Relaxed structures: In0.0625Al0.9375As0.625Sb0.375/In0.5Ga0.5As on InP(110)

Each layer is strained to the substrate's lattice, and an alloy is one quasirandom cell.

A superlattice of the two layers (Al30As52Ga16In18Sb12), relaxed in r2SCAN:
128
Lattice="8.3226 0 0 0 11.77 0 0 0 33.1763" pbc="T T T"
Al 4.069 11.745 0.933
In 0.091 11.761 0.918
Sb 6.245 4.52 0.969
As 2.182 10.193 1.038
Sb 2.079 4.594 1.128
Al 4.179 6.154 1.07
Al 8.307 6.166 1.115
Sb 6.16 10.183 1.053
Sb 4.113 1.451 3.139
Al 6.222 3 3.104
Sb 0.042 1.523 3.22
As 0.035 7.475 3.233
As 4.139 7.452 3.211
Al 2.102 8.897 3.174
Al 2.099 3.134 3.308
Al 6.238 8.793 3.303
Sb 6.235 4.524 5.229
Al 4.058 6.012 5.239
As 2.085 10.293 5.248
As 2.093 4.539 5.304
Al 0.11 6.013 5.256
As 6.243 10.304 5.265
Al 0.01 11.679 5.297
Al 4.155 11.683 5.302
As 0.032 1.534 7.147
As 4.123 1.455 7.247
Al 2.092 2.938 7.192
As 4.138 7.446 7.239
Al 6.239 8.764 7.183
Al 6.228 2.828 7.253
As 0.037 7.467 7.257
Al 2.1 8.854 7.263
In 0.112 0.022 9.283
Al 4.046 0.01 9.262
Sb 2.083 4.508 9.35
Sb 6.246 4.51 9.311
Al 0.009 6.126 9.339
Al 4.161 6.121 9.335
As 2.179 10.199 9.325
Sb 6.163 10.22 9.37
As 0.039 7.461 11.447
Al 2.103 8.887 11.439
Sb 4.115 1.456 11.481
Al 6.218 3.014 11.463
As 4.135 7.434 11.463
Sb 0.039 1.541 11.581
Al 2.103 3.142 11.607
Al 6.236 8.788 11.598
Al 0.106 6.024 13.485
Al 4.06 6.017 13.499
As 2.086 10.287 13.506
As 2.092 4.536 13.616
Sb 6.236 4.53 13.59
As 6.243 10.291 13.585
Al 0.008 11.666 13.628
Al 4.159 11.672 13.628
As 0.019 1.488 15.508
Al 2.096 2.894 15.513
As 0.017 7.503 15.452
As 4.147 7.474 15.469
Al 2.099 8.85 15.512
As 4.15 1.415 15.595
Al 6.232 2.798 15.594
Al 6.227 8.822 15.556
As 2.079 4.29 17.51
In 8.302 5.859 17.517
As 2.174 10.254 17.516
As 6.243 4.242 17.557
In 4.18 5.854 17.561
As 6.14 10.184 17.617
Ga 4.166 11.685 17.602
In 8.308 11.699 17.634
As 8.212 7.409 19.636
As 4.161 1.203 19.712
In 2.123 2.846 19.694
In 2.11 8.817 19.72
Ga 6.201 8.825 19.703
As 0.001 1.328 19.838
In 6.2 2.844 19.767
As 4.264 7.299 19.772
As 2.188 4.497 21.725
Ga 4.197 5.904 21.8
In 8.286 5.902 21.779
As 6.237 10.239 21.758
Ga 4.187 11.658 21.802
Ga 8.283 11.674 21.816
As 6.131 4.382 21.89
As 2.073 10.346 21.868
As 8.214 1.43 23.732
As 4.159 7.42 23.743
As 4.256 1.315 23.83
Ga 6.197 2.841 23.804
In 2.111 2.856 23.769
As 0.002 7.528 23.835
Ga 2.112 8.843 23.809
Ga 6.21 8.825 23.796
As 6.237 4.258 25.801
As 2.182 10.245 25.819
As 2.073 4.372 25.891
In 4.192 5.891 25.896
In 8.28 5.897 25.89
As 6.139 10.146 25.891
Ga 4.194 11.65 25.863
In 8.29 11.668 25.867
As 4.162 1.194 27.962
In 2.122 2.837 27.996
In 6.204 2.834 27.999
As 8.209 7.423 28.022
In 2.107 8.832 28.046
Ga 6.204 8.829 27.999
As 0.003 1.31 28.072
As 4.267 7.324 28.115
As 2.192 4.508 30.007
As 6.238 10.253 30.03
As 6.13 4.378 30.125
Ga 4.195 5.902 30.13
Ga 4.184 11.671 30.069
Ga 8.284 11.687 30.076
In 8.291 5.889 30.151
As 2.072 10.358 30.202
As 8.23 1.485 31.96
Ga 6.223 8.78 32.021
As 4.235 1.36 32.072
In 2.11 2.918 32.063
Ga 6.195 2.881 32.062
As 4.157 7.4 32.103
Ga 2.115 8.841 32.146
As 0.018 7.5 32.228
